Relaxed crystal structures

Ag2Ga2TeS3 (C2), relaxed in r2SCAN+rVV10:
{"group": "C2", "cell": {"a": 12.045, "b": 5.753, "c": 6.032, "beta": 117.59}, "sites": [["Ag", "4c", 0.1451, 0, 0.8768], ["Ga", "4c", 0.1284, 0.4532, 0.3921], ["Te", "2a", 0, 0.7026, 0], ["S", "2b", 0, 0.2407, 0.5], ["S", "4c", 0.2485, 0.7109, 0.7029]]}

Ag2In2TeS3 (C2), relaxed in r2SCAN+rVV10:
{"group": "C2", "cell": {"a": 13.012, "b": 5.93, "c": 6.091, "beta": 116.75}, "sites": [["Ag", "4c", 0.1423, 0, 0.8636], ["In", "4c", 0.1276, 0.4635, 0.3885], ["Te", "2a", 0, 0.7439, 0], ["S", "2b", 0, 0.2295, 0.5], ["S", "4c", 0.2488, 0.2185, 0.2667]]}

Zn2Si2AsP3 (C2), relaxed in r2SCAN+rVV10:
{"group": "C2", "cell": {"a": 11.837, "b": 5.409, "c": 5.426, "beta": 116.98}, "sites": [["Zn", "4c", 0.1288, 0, 0.8703], ["Si", "4c", 0.1268, 0.5135, 0.3821], ["As", "2a", 0, 0.2689, 0], ["P", "2b", 0, 0.7432, 0.5], ["P", "4c", 0.2498, 0.7595, 0.2675]]}

Zn2Si2SbAs3 (C2), relaxed in r2SCAN+rVV10:
{"group": "C2", "cell": {"a": 12.456, "b": 5.689, "c": 5.717, "beta": 116.67}, "sites": [["Zn", "4c", 0.1308, 0, 0.8674], ["Si", "4c", 0.1291, 0.5259, 0.3907], ["Sb", "2a", 0, 0.2698, 0], ["As", "2b", 0, 0.756, 0.5], ["As", "4c", 0.2499, 0.266, 0.7363]]}
